Relaxed structures: CsAgCdTe2

In CsAgCdTe2, one Cd atom in 5 was replaced by Al or Zn. All runs used one cell of 25 atoms, in which the atoms and the lattice relaxed.

CsAgCdTe2 (I-4m2), relaxed in mBEEF (VASP):
{"group": "I-4m2", "cell": {"a": 4.667, "c": 16.238}, "sites": [["Ag", "2c", 0, 0.5, 0.25], ["Cd", "2d", 0, 0.5, 0.75], ["Cs", "2a", 0, 0, 0], ["Te", "4e", 0, 0, 0.3555]]}

Al substituting for Cd in CsAgCdTe2 (I-4m2), 1 in 5, relaxed in r2SCAN (VASP):
{"group": "I-4", "cell": {"a": 10.482, "c": 15.8}, "sites": [["Ag", "2c", 0, 0.5, 0.25], ["Ag", "8g", 0.1058, 0.1876, 0.749], ["Al", "2d", 0, 0.5, 0.75], ["Cd", "8g", 0.1072, 0.2017, 0.2468], ["Cs", "2b", 0, 0, 0.5], ["Cs", "8g", 0.1043, 0.705, 0.0028], ["Te", "4e", 0, 0, 0.1395], ["Te", "8g", 0.091, 0.7016, 0.3613], ["Te", "8g", 0.0911, 0.6816, 0.6485]]}

Al substituting for Cd in CsAgCdTe2 (I-4m2), 1 in 5, relaxed in PBEsol (VASP):
{"group": "I-4", "cell": {"a": 10.282, "c": 15.429}, "sites": [["Ag", "2c", 0, 0.5, 0.25], ["Ag", "8g", 0.1051, 0.1915, 0.749], ["Al", "2d", 0, 0.5, 0.75], ["Cd", "8g", 0.1062, 0.2018, 0.2482], ["Cs", "2b", 0, 0, 0.5], ["Cs", "8g", 0.1041, 0.7056, 0.0035], ["Te", "4e", 0, 0, 0.1382], ["Te", "8g", 0.0916, 0.6837, 0.6443], ["Te", "8g", 0.0929, 0.7011, 0.3639]]}

Al substituting for Cd in CsAgCdTe2 (I-4m2), 1 in 5, relaxed in mBEEF (VASP):
{"group": "I-4", "cell": {"a": 10.565, "c": 16.005}, "sites": [["Ag", "2c", 0, 0.5, 0.25], ["Ag", "8g", 0.1052, 0.1882, 0.7493], ["Al", "2d", 0, 0.5, 0.75], ["Cd", "8g", 0.1094, 0.2013, 0.2456], ["Cs", "2b", 0, 0, 0.5], ["Cs", "8g", 0.1033, 0.7046, 0.0034], ["Te", "4e", 0, 0, 0.1438], ["Te", "8g", 0.0892, 0.7036, 0.3563], ["Te", "8g", 0.0907, 0.6803, 0.6523]]}

Zn substituting for Cd in CsAgCdTe2 (I-4m2), 1 in 5, relaxed in r2SCAN (VASP):
{"group": "I-4", "cell": {"a": 10.316, "c": 15.974}, "sites": [["Ag", "2c", 0, 0.5, 0.25], ["Ag", "8g", 0.1025, 0.1956, 0.7497], ["Cd", "8g", 0.1066, 0.1985, 0.2506], ["Cs", "2b", 0, 0, 0.5], ["Cs", "8g", 0.1034, 0.7023, 0.0015], ["Te", "4e", 0, 0, 0.1398], ["Te", "8g", 0.0935, 0.6876, 0.6445], ["Te", "8g", 0.0959, 0.7006, 0.3603], ["Zn", "2d", 0, 0.5, 0.75]]}

Zn substituting for Cd in CsAgCdTe2 (I-4m2), 1 in 5, relaxed in PBEsol (VASP):
{"group": "I-4", "cell": {"a": 10.135, "c": 15.564}, "sites": [["Ag", "2c", 0, 0.5, 0.25], ["Ag", "8g", 0.102, 0.1971, 0.7497], ["Cd", "8g", 0.1062, 0.1986, 0.2511], ["Cs", "2b", 0, 0, 0.5], ["Cs", "8g", 0.1038, 0.7028, 0.0023], ["Te", "4e", 0, 0, 0.1376], ["Te", "8g", 0.0935, 0.6876, 0.6412], ["Te", "8g", 0.0967, 0.7005, 0.3629], ["Zn", "2d", 0, 0.5, 0.75]]}

Zn substituting for Cd in CsAgCdTe2 (I-4m2), 1 in 5, relaxed in mBEEF (VASP):
{"group": "I-4", "cell": {"a": 10.384, "c": 16.212}, "sites": [["Ag", "2b", 0, 0, 0.5], ["Ag", "8g", 0.1018, 0.6965, 0.9998], ["Cd", "8g", 0.1069, 0.6984, 0.5005], ["Cs", "2d", 0, 0.5, 0.75], ["Cs", "8g", 0.1029, 0.2019, 0.2516], ["Te", "4f", 0, 0.5, 0.1061], ["Te", "8g", 0.0939, 0.188, 0.8981], ["Te", "8g", 0.0958, 0.2012, 0.606], ["Zn", "2a", 0, 0, 0]]}
